Relaxed structures from a DFT study of interstitial Al at the Frank partial of vacancy type in Si (Fd-3m)

They can include metastable forms and reference structures, such as a clean host or a free molecule. Learned potentials proposed many of the starting structures, and made any amorphous part.

The defect in the dipole's cell (AlSi616, charge -1), relaxed in r2SCAN:
617
Lattice="21.269 -20.057 -2.2998 19.0102 20.057 1.6686 0 0 15.3992" pbc="T T T"
Si 34.031 -6.097 -0.569
Si 34.044 -3.709 -0.59
Si 36.265 -2.806 -0.611
Si 31.858 -7.116 -0.537
Si 29.617 -3.413 -0.5
Si 22.973 -13.398 -0.359
Si 23.007 -11.049 -0.363
Si 29.705 -10.63 -0.44
Si 25.236 -10.192 -0.39
Si 25.269 -7.84 -0.387
Si 20.735 -7.296 -0.358
Si 27.459 -6.873 -0.421
Si 20.739 -4.987 -0.355
Si 27.487 -4.518 -0.387
Si 22.942 -4.213 -0.364
Si 18.624 -1.135 -0.383
Si 18.402 -17.284 -0.34
Si 20.68 -16.531 -0.346
Si 20.715 -14.182 -0.339
Si 16.164 -13.318 -0.299
Si 16.186 -10.953 -0.293
Si 18.469 -10.339 -0.327
Si 18.494 -8.019 -0.337
Si 14.017 -6.867 -0.293
Si 14.04 -4.535 -0.331
Si 16.349 -4.164 -0.349
Si 22.826 -1.925 -0.321
Si 24.954 -1.113 -0.278
Si 11.747 -9.69 -0.189
Si 11.725 -7.306 -0.161
Si 7.344 -6.03 -0.08
Si 24.9 1.154 -0.134
Si 7.382 -3.619 -0.04
Si 9.656 -2.877 -0.047
Si 2.804 -0.378 0.044
Si 7.308 0.439 0.133
Si 27.176 1.405 0.104
Si 9.547 -0.348 0.246
Si 30.788 0.296 1.129
Si 33.006 -0.462 1.245
Si 32.917 -2.914 1.332
Si 13.192 -1.362 1.268
Si 39.693 -0.383 1.311
Si 37.446 0.386 1.292
Si 30.745 -6.427 1.422
Si 30.779 -4.033 1.409
Si 15.471 -1.14 1.418
Si 30.595 2.919 1.362
Si 32.863 3.656 1.373
Si 32.898 6.083 1.411
Si 26.354 -13.274 1.541
Si 26.383 -10.902 1.531
Si 28.57 -9.919 1.496
Si 28.609 -7.538 1.496
Si 24.116 -7.149 1.542
Si 26.31 -3.878 1.542
Si 19.643 -1.92 1.546
Si 15.454 1.124 1.51
Si 28.515 7.45 1.536
Si 28.495 9.814 1.546
Si 21.837 -17.291 1.578
Si 24.098 -16.495 1.571
Si 17.297 -14.127 1.618
Si 24.122 -14.135 1.564
Si 19.575 -13.427 1.592
Si 19.608 -11.087 1.593
Si 21.863 -10.322 1.567
Si 15.096 -10.088 1.64
Si 21.889 -7.989 1.564
Si 15.101 -7.743 1.625
Si 17.392 -7.239 1.59
Si 17.421 -4.941 1.577
Si 24.12 -4.819 1.557
Si 19.641 -4.226 1.57
Si 12.966 -3.646 1.592
Si 21.792 -1.15 1.597
Si 17.563 1.945 1.578
Si 23.931 4.192 1.644
Si 26.223 4.592 1.616
Si 26.243 6.93 1.599
Si 21.776 8.047 1.642
Si 21.788 10.365 1.644
Si 24.065 10.999 1.608
Si 24.081 13.359 1.623
Si 12.821 -10.635 1.714
Si 26.106 -1.575 1.684
Si 21.725 1.151 1.658
Si 17.361 4.221 1.667
Si 12.773 4.402 1.736
Si 19.558 5.005 1.652
Si 19.541 7.311 1.666
Si 14.985 7.791 1.711
Si 15.014 10.15 1.717
Si 17.239 11.036 1.684
Si 17.267 13.389 1.685
Si 19.52 14.187 1.662
Si 19.548 16.537 1.671
Si 21.821 17.297 1.66
Si 8.398 -6.96 1.834
Si 10.649 -6.352 1.788
Si 10.66 -3.937 1.836
Si 23.867 1.916 1.757
Si 12.797 6.777 1.754
Si 10.563 10.549 1.779
Si 3.962 -3.539 1.909
Si 6.234 -2.788 1.899
Si 3.977 2.797 1.947
Si 10.689 3.133 1.932
Si 6.217 3.65 1.938
Si 6.226 6.039 1.913
Si 8.409 7.029 1.882
Si 6.185 -0.381 2.03
Si 27.713 0.134 2.049
Si 3.946 0.407 1.981
Si 10.574 0.673 2.229
Si 29.736 -0.698 2.977
Si 12.625 -0.116 3.139
Si 36.276 -2.801 3.244
Si 36.327 -0.405 3.216
Si 34.101 0.392 3.178
Si 31.875 -7.123 3.338
Si 34.036 -6.078 3.28
Si 34.048 -3.678 3.263
Si 29.597 -3.183 3.26
Si 34.01 2.812 3.281
Si 36.277 3.564 3.268
Si 29.606 3.982 3.335
Si 29.708 -10.63 3.415
Si 27.473 -6.82 3.423
Si 27.508 -4.442 3.44
Si 16.468 -1.9 3.362
Si 14.255 1.576 3.439
Si 29.602 6.415 3.391
Si 31.849 7.031 3.354
Si 18.417 -17.283 3.521
Si 20.689 -16.528 3.509
Si 20.721 -14.178 3.513
Si 22.978 -13.391 3.492
Si 23.013 -11.04 3.487
Si 18.465 -10.343 3.522
Si 25.243 -10.174 3.459
Si 18.488 -8.024 3.513
Si 25.28 -7.815 3.459
Si 20.727 -7.302 3.492
Si 20.725 -4.995 3.494
Si 14.035 -4.539 3.518
Si 16.342 -4.168 3.5
Si 22.924 -4.221 3.486
Si 22.768 -1.938 3.539
Si 18.611 -1.137 3.457
Si 18.551 1.162 3.513
Si 27.301 3.686 3.536
Si 25.155 7.797 3.524
Si 25.154 10.142 3.524
Si 27.422 10.72 3.478
Si 16.163 -13.323 3.552
Si 16.182 -10.959 3.557
Si 14.012 -6.873 3.555
Si 24.878 -1.12 3.594
Si 20.689 1.937 3.565
Si 13.978 3.853 3.633
Si 20.644 4.243 3.575
Si 16.164 4.808 3.604
Si 22.855 4.97 3.566
Si 16.155 7.134 3.627
Si 22.872 7.27 3.565
Si 18.377 7.991 3.597
Si 18.392 10.324 3.603
Si 20.642 11.103 3.574
Si 20.668 13.442 3.581
Si 16.124 14.125 3.617
Si 22.941 14.159 3.552
Si 16.144 16.49 3.613
Si 18.4 17.296 3.602
Si 11.746 -9.7 3.656
Si 11.721 -7.313 3.686
Si 24.842 1.148 3.71
Si 11.663 7.462 3.696
Si 11.7 9.846 3.698
Si 13.877 10.858 3.655
Si 13.904 13.232 3.651
Si 7.341 -6.017 3.765
Si 7.381 -3.611 3.808
Si 9.657 -2.875 3.802
Si 9.552 6.301 3.805
Si 2.809 -0.379 3.896
Si 0.562 0.389 3.875
Si 27.118 1.393 3.875
Si 7.356 2.869 3.866
Si 9.543 3.876 3.853
Si 7.307 0.438 3.982
Si 9.546 -0.348 4.093
Si 30.729 0.34 4.95
Si 13.204 -1.363 5.121
Si 32.967 -0.436 5.067
Si 37.456 0.389 5.148
Si 30.718 -6.349 5.237
Si 30.725 -3.907 5.204
Si 32.903 -2.88 5.177
Si 39.699 -0.383 5.164
Si 30.595 2.903 5.226
Si 32.864 3.65 5.222
Si 28.568 -9.902 5.339
Si 28.608 -7.513 5.336
Si 15.486 -1.14 5.277
Si 32.898 6.075 5.262
Si 28.535 7.377 5.335
Si 21.837 -17.29 5.435
Si 24.098 -16.494 5.424
Si 24.123 -14.132 5.415
Si 19.573 -13.428 5.442
Si 26.354 -13.269 5.39
Si 19.607 -11.088 5.442
Si 26.384 -10.894 5.379
Si 21.862 -10.322 5.416
Si 21.887 -7.989 5.412
Si 17.388 -7.241 5.439
Si 24.115 -7.147 5.389
Si 17.415 -4.943 5.427
Si 24.118 -4.818 5.4
Si 19.632 -4.228 5.42
Si 26.307 -3.871 5.38
Si 12.969 -3.644 5.442
Si 19.606 -1.922 5.397
Si 21.743 -1.149 5.45
Si 15.461 1.124 5.375
Si 26.233 4.596 5.448
Si 26.245 6.93 5.435
Si 28.505 9.767 5.369
Si 24.057 11.014 5.446
Si 17.294 -14.128 5.469
Si 15.095 -10.088 5.489
Si 15.099 -7.744 5.475
Si 26.074 -1.578 5.526
Si 21.682 1.152 5.502
Si 17.572 1.942 5.452
Si 17.357 4.218 5.52
Si 23.933 4.193 5.485
Si 19.55 5.003 5.505
Si 19.538 7.31 5.517
Si 21.771 8.046 5.494
Si 21.785 10.366 5.493
Si 17.242 11.034 5.536
Si 17.271 13.387 5.538
Si 24.078 13.37 5.466
Si 19.523 14.187 5.514
Si 19.55 16.537 5.524
Si 21.823 17.296 5.513
Si 12.82 -10.633 5.563
Si 10.652 -6.348 5.635
Si 23.814 1.922 5.593
Si 12.777 4.395 5.585
Si 12.802 6.768 5.603
Si 14.989 7.786 5.564
Si 15.019 10.145 5.571
Si 10.57 10.542 5.641
Si 8.401 -6.957 5.666
Si 10.663 -3.934 5.684
Si 8.41 7.028 5.734
Si 3.964 -3.543 5.762
Si 6.235 -2.79 5.751
Si 27.705 0.116 5.8
Si 3.946 0.407 5.835
Si 3.975 2.798 5.798
Si 10.691 3.129 5.782
Si 6.216 3.65 5.788
Si 6.226 6.04 5.764
Si 6.186 -0.383 5.883
Si 10.572 0.669 6.077
Si 29.716 -0.658 6.828
Si 12.62 -0.12 6.987
Si 34.066 0.39 7.024
Si 31.865 -7.109 7.142
Si 34.025 -6.064 7.122
Si 34.023 -3.66 7.115
Si 29.581 -3.155 7.121
Si 36.261 -2.797 7.091
Si 36.304 -0.402 7.053
Si 33.997 2.809 7.136
Si 36.268 3.562 7.12
Si 16.484 -1.894 7.227
Si 29.602 3.997 7.193
Si 29.598 6.424 7.238
Si 31.847 7.034 7.201
Si 22.975 -13.392 7.342
Si 23.011 -11.04 7.336
Si 29.707 -10.629 7.252
Si 25.241 -10.172 7.307
Si 25.279 -7.813 7.306
Si 20.725 -7.303 7.34
Si 27.471 -6.814 7.269
Si 20.723 -4.996 7.342
Si 27.502 -4.435 7.281
Si 22.92 -4.223 7.331
Si 18.631 -1.135 7.333
Si 14.245 1.575 7.292
Si 25.146 7.838 7.343
Si 27.424 10.725 7.294
Si 18.398 -17.282 7.377
Si 20.678 -16.529 7.363
Si 20.716 -14.179 7.365
Si 16.16 -13.318 7.401
Si 16.183 -10.954 7.407
Si 18.465 -10.342 7.371
Si 18.487 -8.023 7.361
Si 14.02 -6.862 7.405
Si 14.043 -4.531 7.369
Si 16.351 -4.161 7.354
Si 22.732 -1.944 7.378
Si 24.829 -1.119 7.424
Si 18.586 1.164 7.386
Si 27.294 3.707 7.366
Si 20.645 4.242 7.423
Si 22.854 4.967 7.411
Si 22.875 7.269 7.412
Si 25.15 10.17 7.356
Si 20.644 11.103 7.426
Si 20.67 13.441 7.433
Si 22.944 14.153 7.406
Si 11.752 -9.682 7.503
Si 11.729 -7.299 7.535
Si 24.793 1.151 7.532
Si 20.732 1.936 7.452
Si 13.978 3.853 7.487
Si 16.165 4.806 7.459
Si 16.157 7.132 7.479
Si 11.669 7.45 7.544
Si 18.379 7.99 7.451
Si 11.712 9.828 7.547
Si 18.394 10.323 7.455
Si 13.878 10.864 7.502
Si 13.906 13.244 7.5
Si 16.128 14.127 7.468
Si 16.145 16.491 7.469
Si 18.401 17.297 7.454
Si 7.346 -6.031 7.614
Si 27.057 1.408 7.58
Si 7.383 -3.62 7.657
Si 9.657 -2.878 7.652
Si 2.808 -0.38 7.749
Si 0.559 0.39 7.729
Si 7.356 2.867 7.715
Si 9.544 3.872 7.701
Si 9.555 6.295 7.654
Si 7.308 0.436 7.833
Si 9.546 -0.35 7.944
Si 30.665 0.409 8.8
Si 32.901 -0.415 8.907
Si 30.716 -3.977 9.037
Si 32.866 -2.876 9.034
Si 13.195 -1.364 8.97
Si 39.683 -0.382 9.012
Si 37.432 0.388 8.993
Si 30.73 -6.386 9.059
Si 15.474 -1.14 9.127
Si 30.573 2.946 9.099
Si 32.846 3.66 9.071
Si 32.894 6.087 9.114
Si 28.521 7.465 9.145
Si 26.354 -13.273 9.237
Si 26.382 -10.901 9.225
Si 28.568 -9.913 9.181
Si 28.606 -7.531 9.175
Si 24.111 -7.149 9.236
Si 24.119 -4.817 9.244
Si 26.3 -3.869 9.221
Si 15.453 1.124 9.224
Si 26.195 4.706 9.218
Si 26.235 7.013 9.25
Si 28.5 9.825 9.198
Si 21.837 -17.292 9.281
Si 24.099 -16.496 9.271
Si 17.283 -14.129 9.321
Si 24.122 -14.136 9.263
Si 19.565 -13.43 9.293
Si 19.603 -11.09 9.292
Si 21.858 -10.324 9.265
Si 15.11 -10.064 9.339
Si 21.886 -7.99 9.26
Si 15.114 -7.724 9.325
Si 17.404 -7.226 9.291
Si 17.434 -4.929 9.28
Si 19.655 -4.215 9.276
Si 12.968 -3.646 9.293
Si 19.657 -1.908 9.27
Si 26.042 -1.57 9.337
Si 21.808 -1.139 9.335
Si 17.563 1.943 9.301
Si 23.932 4.194 9.331
Si 21.778 8.046 9.344
Si 21.789 10.365 9.343
Si 24.066 11 9.306
Si 24.082 13.359 9.322
Si 12.838 -10.597 9.414
Si 27.669 0.117 9.426
Si 21.784 1.165 9.388
Si 17.363 4.219 9.373
Si 12.776 4.395 9.438
Si 19.56 5.003 9.358
Si 19.543 7.31 9.369
Si 14.988 7.787 9.412
Si 15.02 10.146 9.418
Si 17.243 11.035 9.387
Si 17.271 13.388 9.389
Si 19.524 14.186 9.365
Si 19.552 16.536 9.375
Si 21.824 17.295 9.364
Si 8.402 -6.964 9.524
Si 10.652 -6.35 9.487
Si 10.661 -3.936 9.536
Si 23.946 1.917 9.516
Si 12.802 6.768 9.456
Si 10.565 10.551 9.462
Si 3.965 -3.545 9.612
Si 6.237 -2.794 9.601
Si 3.978 2.797 9.647
Si 10.69 3.129 9.633
Si 6.218 3.65 9.636
Si 6.227 6.04 9.611
Si 8.41 7.029 9.576
Si 6.187 -0.386 9.732
Si 3.948 0.406 9.684
Si 10.569 0.669 9.927
Al 29.599 -0.979 10.547
Si 12.617 -0.12 10.838
Si 34.03 -3.686 10.939
Si 36.257 -2.8 10.936
Si 36.281 -0.401 10.902
Si 34.034 0.386 10.855
Si 31.855 -7.103 10.997
Si 34.024 -6.08 10.963
Si 29.479 -3.405 10.951
Si 33.954 2.808 10.994
Si 36.24 3.559 10.979
Si 29.561 4.254 10.957
Si 29.591 6.593 11.05
Si 31.861 7.08 11.047
Si 29.704 -10.625 11.103
Si 27.428 -6.905 11.113
Si 27.435 -4.568 11.122
Si 16.476 -1.896 11.072
Si 14.242 1.575 11.143
Si 27.269 3.909 11.109
Si 18.402 -17.287 11.216
Si 20.678 -16.534 11.207
Si 20.712 -14.186 11.211
Si 22.969 -13.404 11.191
Si 22.999 -11.058 11.185
Si 18.47 -10.334 11.222
Si 25.225 -10.206 11.156
Si 18.501 -8.012 11.213
Si 25.249 -7.86 11.154
Si 20.743 -7.286 11.193
Si 20.755 -4.974 11.196
Si 14.042 -4.533 11.219
Si 16.35 -4.162 11.203
Si 22.963 -4.194 11.191
Si 18.621 -1.135 11.175
Si 18.582 1.164 11.226
Si 27.351 1.612 11.156
Si 25.164 7.804 11.222
Si 25.158 10.145 11.224
Si 27.428 10.715 11.159
Si 16.149 -13.313 11.252
Si 16.185 -10.947 11.257
Si 14.019 -6.864 11.256
Si 22.857 -1.901 11.263
Si 24.989 -1.082 11.333
Si 20.728 1.936 11.286
Si 13.979 3.854 11.338
Si 20.658 4.242 11.278
Si 16.166 4.809 11.308
Si 22.871 4.971 11.264
Si 16.157 7.135 11.328
Si 22.882 7.27 11.263
Si 18.381 7.991 11.3
Si 18.395 10.323 11.305
Si 13.874 10.864 11.345
Si 20.646 11.101 11.276
Si 13.899 13.24 11.338
Si 20.671 13.44 11.283
Si 16.122 14.128 11.315
Si 22.946 14.151 11.257
Si 16.139 16.493 11.312
Si 18.396 17.297 11.301
Si 11.751 -9.683 11.358
Si 11.726 -7.301 11.389
Si 25.077 1.182 11.442
Si 11.662 7.465 11.389
Si 11.699 9.85 11.386
Si 7.346 -6.031 11.467
Si 7.383 -3.621 11.509
Si 9.656 -2.878 11.503
Si 9.552 6.302 11.501
Si 2.806 -0.38 11.596
Si 0.556 0.389 11.574
Si 7.356 2.868 11.564
Si 9.542 3.877 11.55
Si 7.307 0.437 11.682
Si 9.544 -0.35 11.794
Si 29.24 1.382 12.565
Si 30.71 -0.426 12.656
Si 13.194 -1.364 12.82
Si 33.014 -0.524 12.774
Si 37.43 0.384 12.837
Si 30.72 -6.398 12.936
Si 30.709 -3.995 12.889
Si 32.911 -2.953 12.881
Si 39.682 -0.383 12.857
Si 32.777 3.658 12.925
Si 28.566 -9.919 13.039
Si 28.598 -7.541 13.032
Si 15.474 -1.14 12.975
Si 30.377 3.399 12.983
Si 32.876 6.09 12.962
Si 28.53 7.441 13.047
Si 21.836 -17.293 13.128
Si 24.098 -16.497 13.121
Si 24.121 -14.138 13.112
Si 19.568 -13.428 13.14
Si 26.353 -13.276 13.089
Si 19.607 -11.087 13.141
Si 26.38 -10.905 13.077
Si 21.862 -10.322 13.115
Si 21.894 -7.986 13.114
Si 17.4 -7.231 13.14
Si 24.123 -7.148 13.091
Si 17.431 -4.934 13.127
Si 24.142 -4.813 13.11
Si 19.652 -4.219 13.121
Si 26.346 -3.889 13.093
Si 12.967 -3.647 13.143
Si 19.648 -1.913 13.104
Si 15.453 1.124 13.071
Si 17.564 1.944 13.142
Si 26.249 4.604 13.139
Si 26.254 6.939 13.145
Si 28.502 9.807 13.076
Si 17.287 -14.127 13.163
Si 15.104 -10.073 13.191
Si 15.109 -7.731 13.176
Si 26.238 -1.569 13.23
Si 21.796 -1.142 13.162
Si 21.789 1.159 13.2
Si 17.364 4.221 13.221
Si 23.955 4.2 13.186
Si 19.561 5.004 13.206
Si 19.544 7.311 13.218
Si 21.78 8.045 13.194
Si 21.79 10.364 13.195
Si 17.24 11.036 13.234
Si 24.068 10.999 13.159
Si 17.267 13.389 13.235
Si 24.083 13.358 13.173
Si 19.521 14.187 13.213
Si 19.549 16.537 13.222
Si 21.822 17.295 13.212
Si 12.831 -10.612 13.266
Si 10.651 -6.35 13.339
Si 23.949 1.923 13.301
Si 12.773 4.403 13.285
Si 12.797 6.777 13.302
Si 14.986 7.792 13.26
Si 15.015 10.15 13.265
Si 10.56 10.558 13.317
Si 8.401 -6.964 13.379
Si 10.66 -3.936 13.387
Si 8.409 7.032 13.427
Si 3.964 -3.544 13.461
Si 6.236 -2.793 13.45
Si 3.947 0.407 13.532
Si 3.978 2.797 13.496
Si 10.689 3.133 13.481
Si 6.217 3.651 13.486
Si 6.226 6.041 13.46
Si 6.186 -0.385 13.582
Si 10.567 0.672 13.775
Si 27.963 -0.056 13.92
Si 29.861 -1.058 14.745
Si 12.614 -0.117 14.685
Si 34.07 0.38 14.719
Si 36.306 -0.407 14.759
Si 33.967 2.806 14.817
Si 36.249 3.561 14.807
Si 16.478 -1.897 14.918
Si 31.849 7.061 14.91
Si 14.237 1.578 14.986
Si 29.552 4.21 15.013
Si 29.576 6.564 15.004
Si 27.427 10.716 15.02
Si 18.59 1.164 15.061
Si 20.739 1.936 15.11
Si 27.292 3.708 15.096
Si 20.659 4.242 15.123
Si 22.871 4.969 15.112
Si 22.882 7.269 15.114
Si 25.165 7.799 15.076
Si 18.378 7.992 15.147
Si 25.159 10.142 15.076
Si 20.644 11.103 15.124
Si 20.669 13.441 15.132
Si 22.945 14.152 15.106
Si 18.395 17.296 15.149
Si 13.976 3.858 15.184
Si 16.164 4.811 15.155
Si 16.155 7.137 15.176
Si 11.662 7.466 15.24
Si 11.697 9.851 15.239
Si 18.393 10.325 15.153
Si 13.873 10.865 15.196
Si 13.897 13.241 15.189
Si 16.12 14.127 15.164
Si 16.138 16.492 15.158
Si 0.555 0.388 15.421
Si 7.356 2.87 15.414
Si 9.542 3.878 15.4
Si 9.551 6.304 15.352
